Relaxed structures: I4/mmm Ba2HfS4(001) on Fm-3m MgS(100)

5 cells of Ba2HfS4(001) on 9 of MgS(100), with [120] along [011]; the film is strained by −0.2% and −0.2% in the plane and +0.3% along its normal. The learned potential PET-MAD placed the film on the substrate, for up to three pairs of terminations. DFT then relaxed up to 6 Å on each side of the interface, with the rest of the substrate held and the rest of the film rigid, and the same atoms of each slab alone.

The interface (30 Ba, 15 Hf, 63 Mg and 123 S atoms), relaxed in r2SCAN+rVV10:
231
Lattice="10.9889 0 0 0 10.9889 0 0 0 53.76" pbc="T T F"
S 1.83 1.828 7.173
S 5.493 1.828 7.173
S 9.156 1.828 7.173
S 1.83 5.491 7.173
S 5.493 5.491 7.173
S 9.156 5.491 7.173
S 1.83 9.153 7.173
S 5.493 9.153 7.173
S 9.156 9.153 7.173
Mg 3.66 -0.001 7.356
Mg 7.323 -0.001 7.356
Mg 10.986 -0.001 7.356
Mg 3.66 3.662 7.356
Mg 7.323 3.662 7.356
Mg 10.986 3.662 7.356
Mg 3.66 7.325 7.356
Mg 7.323 7.325 7.356
Mg 10.986 7.325 7.356
Mg 1.831 1.831 9.784
Mg 5.494 1.831 9.784
Mg 9.157 1.831 9.784
Mg 1.831 5.494 9.784
Mg 5.494 5.494 9.784
Mg 9.157 5.494 9.784
Mg 1.831 9.156 9.784
Mg 5.494 9.156 9.784
Mg 9.157 9.156 9.784
S -0.001 3.66 9.864
S 3.662 3.66 9.864
S 7.325 3.66 9.864
S -0.001 7.323 9.864
S 3.662 7.323 9.864
S 7.325 7.323 9.864
S -0.001 10.986 9.864
S 3.662 10.986 9.864
S 7.325 10.986 9.864
Mg 0 0 12.428
Mg 3.663 0 12.428
Mg 7.326 0 12.428
S 1.831 1.831 12.428
S 5.494 1.831 12.428
S 9.157 1.831 12.428
Mg 0 3.663 12.428
Mg 3.663 3.663 12.428
Mg 7.326 3.663 12.428
S 1.831 5.494 12.428
S 5.494 5.494 12.428
S 9.157 5.494 12.428
Mg 0 7.326 12.428
Mg 3.663 7.326 12.428
Mg 7.326 7.326 12.428
S 1.831 9.157 12.428
S 5.494 9.157 12.428
S 9.157 9.157 12.428
S 0 0 15.018
S 3.663 0 15.018
S 7.326 0 15.018
Mg 1.831 1.831 15.018
Mg 5.494 1.831 15.018
Mg 9.157 1.831 15.018
S 0 3.663 15.018
S 3.663 3.663 15.018
S 7.326 3.663 15.018
Mg 1.831 5.494 15.018
Mg 5.494 5.494 15.018
Mg 9.157 5.494 15.018
S 0 7.326 15.018
S 3.663 7.326 15.018
S 7.326 7.326 15.018
Mg 1.831 9.157 15.018
Mg 5.494 9.157 15.018
Mg 9.157 9.157 15.018
Mg 0 0 17.608
Mg 3.663 0 17.608
Mg 7.326 0 17.608
S 1.831 1.831 17.608
S 5.494 1.831 17.608
S 9.157 1.831 17.608
Mg 0 3.663 17.608
Mg 3.663 3.663 17.608
Mg 7.326 3.663 17.608
S 1.831 5.494 17.608
S 5.494 5.494 17.608
S 9.157 5.494 17.608
Mg 0 7.326 17.608
Mg 3.663 7.326 17.608
Mg 7.326 7.326 17.608
S 1.831 9.157 17.608
S 5.494 9.157 17.608
S 9.157 9.157 17.608
Mg 5.494 1.832 20.132
S 3.653 3.685 20.141
S 7.348 3.673 20.142
S 0.001 7.325 20.095
S 3.643 10.978 20.142
S 7.336 10.968 20.144
Mg 1.783 1.863 20.25
Mg 1.812 5.465 20.239
Mg 5.528 5.545 20.25
Mg 9.129 5.514 20.241
Mg 1.863 9.136 20.238
Mg 5.465 9.108 20.25
Mg 9.179 9.189 20.24
S 0.042 0.006 20.272
Mg 9.209 1.8 20.251
S 10.949 3.659 20.273
S 3.67 7.285 20.272
S 7.323 7.367 20.273
Mg 0 7.326 22.47
Mg 7.272 0.002 22.59
Mg 3.662 0.051 22.586
S 5.491 1.833 22.59
Mg 7.329 3.606 22.585
Mg 3.717 3.669 22.582
S 1.898 9.049 22.846
S 9.266 9.224 22.848
S 9.09 1.773 22.947
S 1.903 1.889 22.945
S 1.73 5.432 22.851
S 5.556 5.424 22.945
S 9.096 5.598 22.853
S 5.44 9.226 22.946
Mg 10.807 3.728 23.074
Mg 3.603 7.14 23.072
Mg 7.397 7.513 23.066
Mg 0.192 10.922 23.067
S 10.155 3.884 25.723
S 3.456 6.471 25.722
S 7.57 8.181 25.724
S 0.875 10.759 25.723
S 5.541 1.813 25.811
Ba 0.029 7.326 26.042
Ba 8.837 0.866 26.103
Ba 2.18 2.789 26.099
Ba 6.483 5.159 26.098
Ba 4.562 9.491 26.103
S 1.139 5.152 28.246
S 8.845 6.209 28.244
S 2.196 8.439 28.249
S 9.898 9.492 28.248
S 3.317 0.688 28.262
Hf 5.518 1.828 28.279
S 7.718 2.971 28.271
S 4.375 4.026 28.256
Hf 9.94 4.023 28.28
Hf 3.322 6.251 28.278
Hf 7.713 8.394 28.28
Hf 1.095 10.621 28.279
S 6.658 10.614 28.277
S 0.024 1.829 28.416
S 5.52 7.317 28.416
Ba 8.816 0.728 30.537
Ba 2.223 2.926 30.537
Ba 6.619 5.124 30.537
Ba 0.025 7.322 30.537
Ba 4.421 9.519 30.537
S 5.518 1.827 30.852
S 9.914 4.025 30.852
S 3.321 6.222 30.852
S 7.716 8.42 30.852
S 1.123 10.618 30.852
S 8.817 0.725 33.62
S 2.224 2.923 33.62
S 6.619 5.121 33.62
S 0.026 7.319 33.62
S 4.421 9.516 33.62
Ba 5.52 1.826 33.934
Ba 9.915 4.024 33.934
Ba 3.322 6.222 33.934
Ba 7.718 8.419 33.934
Ba 1.124 10.617 33.934
S 3.319 0.726 36.18
Hf 8.817 0.729 36.181
S 0.026 1.827 36.18
Hf 2.224 2.927 36.181
S 7.714 2.924 36.18
S 4.422 4.025 36.18
S 1.121 5.122 36.18
Hf 6.62 5.124 36.181
S 8.817 6.223 36.18
Hf 0.026 7.322 36.181
S 5.517 7.32 36.18
S 2.224 8.421 36.18
Hf 4.422 9.52 36.181
S 9.912 9.517 36.18
S 6.619 10.618 36.18
Ba 5.52 1.827 38.428
Ba 9.915 4.025 38.428
Ba 3.322 6.223 38.428
Ba 7.718 8.42 38.428
Ba 1.124 10.618 38.428
S 8.815 0.728 38.742
S 2.222 2.926 38.742
S 6.617 5.123 38.742
S 0.024 7.321 38.742
S 4.42 9.519 38.742
S 5.52 1.824 41.51
S 9.916 4.022 41.51
S 3.322 6.22 41.51
S 7.718 8.417 41.51
S 1.125 10.615 41.51
Ba 8.816 0.727 41.825
Ba 2.223 2.925 41.825
Ba 6.619 5.123 41.825
Ba 0.025 7.321 41.825
Ba 4.421 9.518 41.825
S 3.323 0.726 44.063
S 0.023 1.822 44.063
Hf 5.522 1.826 44.105
S 7.719 2.923 44.063
S 4.419 4.02 44.063
Hf 9.918 4.023 44.105
S 1.125 5.121 44.063
Hf 3.325 6.221 44.105
S 8.814 6.218 44.063
S 5.521 7.319 44.063
S 2.221 8.416 44.063
Hf 7.72 8.419 44.105
S 9.916 9.517 44.063
Hf 1.127 10.617 44.105
S 6.617 10.614 44.063
Ba 8.818 0.723 46.208
Ba 2.224 2.921 46.208
Ba 6.62 5.119 46.208
Ba 0.027 7.316 46.208
Ba 4.422 9.514 46.208
S 5.518 1.822 46.626
S 9.913 4.019 46.626
S 3.32 6.217 46.626
S 7.715 8.415 46.626
S 1.122 10.613 46.626

The strained slab of I4/mmm Ba2HfS4(001) alone (30 Ba, 15 Hf and 60 S atoms), relaxed in r2SCAN+rVV10:
105
Lattice="10.9889 0 0 0 10.9889 0 0 0 34.56" pbc="T T F"
S 5.521 1.827 6.823
S 9.917 4.024 6.823
S 3.324 6.222 6.823
S 7.719 8.42 6.823
S 1.126 10.618 6.823
Ba 8.818 0.728 7.221
Ba 2.225 2.926 7.221
Ba 6.62 5.124 7.221
Ba 0.027 7.322 7.221
Ba 4.422 9.519 7.221
Hf 5.521 1.827 9.348
Hf 9.917 4.025 9.348
Hf 3.324 6.223 9.348
Hf 7.719 8.421 9.348
Hf 1.126 10.618 9.348
S 3.324 0.728 9.39
S 0.027 1.827 9.39
S 7.719 2.926 9.39
S 4.423 4.025 9.39
S 1.126 5.124 9.39
S 8.818 6.223 9.39
S 5.522 7.321 9.39
S 2.225 8.421 9.39
S 9.917 9.519 9.39
S 6.62 10.618 9.39
Ba 8.819 0.729 11.636
Ba 2.226 2.927 11.636
Ba 6.621 5.124 11.636
Ba 0.028 7.322 11.636
Ba 4.423 9.52 11.636
S 5.521 1.828 11.951
S 9.916 4.025 11.951
S 3.323 6.223 11.951
S 7.719 8.421 11.951
S 1.125 10.619 11.951
S 8.819 0.726 14.719
S 2.226 2.924 14.719
S 6.622 5.122 14.719
S 0.028 7.319 14.719
S 4.424 9.517 14.719
Ba 5.522 1.827 15.033
Ba 9.918 4.025 15.033
Ba 3.324 6.222 15.033
Ba 7.72 8.42 15.033
Ba 1.127 10.618 15.033
S 3.321 0.727 17.279
Hf 8.82 0.73 17.28
S 0.029 1.828 17.279
Hf 2.227 2.927 17.28
S 7.717 2.925 17.279
S 4.424 4.026 17.279
S 1.123 5.123 17.279
Hf 6.622 5.125 17.28
S 8.82 6.224 17.279
Hf 0.029 7.323 17.28
S 5.519 7.32 17.279
S 2.226 8.421 17.279
Hf 4.424 9.521 17.28
S 9.915 9.518 17.279
S 6.622 10.619 17.279
Ba 5.522 1.828 19.526
Ba 9.918 4.026 19.526
Ba 3.325 6.223 19.526
Ba 7.72 8.421 19.526
Ba 1.127 10.619 19.526
S 8.818 0.729 19.841
S 2.224 2.926 19.841
S 6.62 5.124 19.841
S 0.026 7.322 19.841
S 4.422 9.52 19.841
S 5.523 1.825 22.609
S 9.918 4.023 22.609
S 3.325 6.22 22.609
S 7.72 8.418 22.609
S 1.127 10.616 22.609
Ba 8.819 0.728 22.924
Ba 2.225 2.926 22.924
Ba 6.621 5.123 22.924
Ba 0.028 7.321 22.924
Ba 4.423 9.519 22.924
S 3.326 0.726 25.162
S 0.026 1.823 25.162
Hf 5.525 1.826 25.204
S 7.721 2.924 25.162
S 4.421 4.021 25.162
Hf 9.921 4.024 25.204
S 1.128 5.122 25.162
Hf 3.327 6.222 25.204
S 8.817 6.219 25.162
S 5.524 7.32 25.162
S 2.224 8.416 25.162
Hf 7.723 8.419 25.204
S 9.919 9.517 25.162
Hf 1.129 10.617 25.204
S 6.619 10.614 25.162
Ba 8.82 0.724 27.306
Ba 2.227 2.921 27.306
Ba 6.622 5.119 27.306
Ba 0.029 7.317 27.306
Ba 4.425 9.515 27.306
S 5.52 1.822 27.725
S 9.916 4.02 27.725
S 3.322 6.218 27.725
S 7.718 8.415 27.725
S 1.125 10.613 27.725
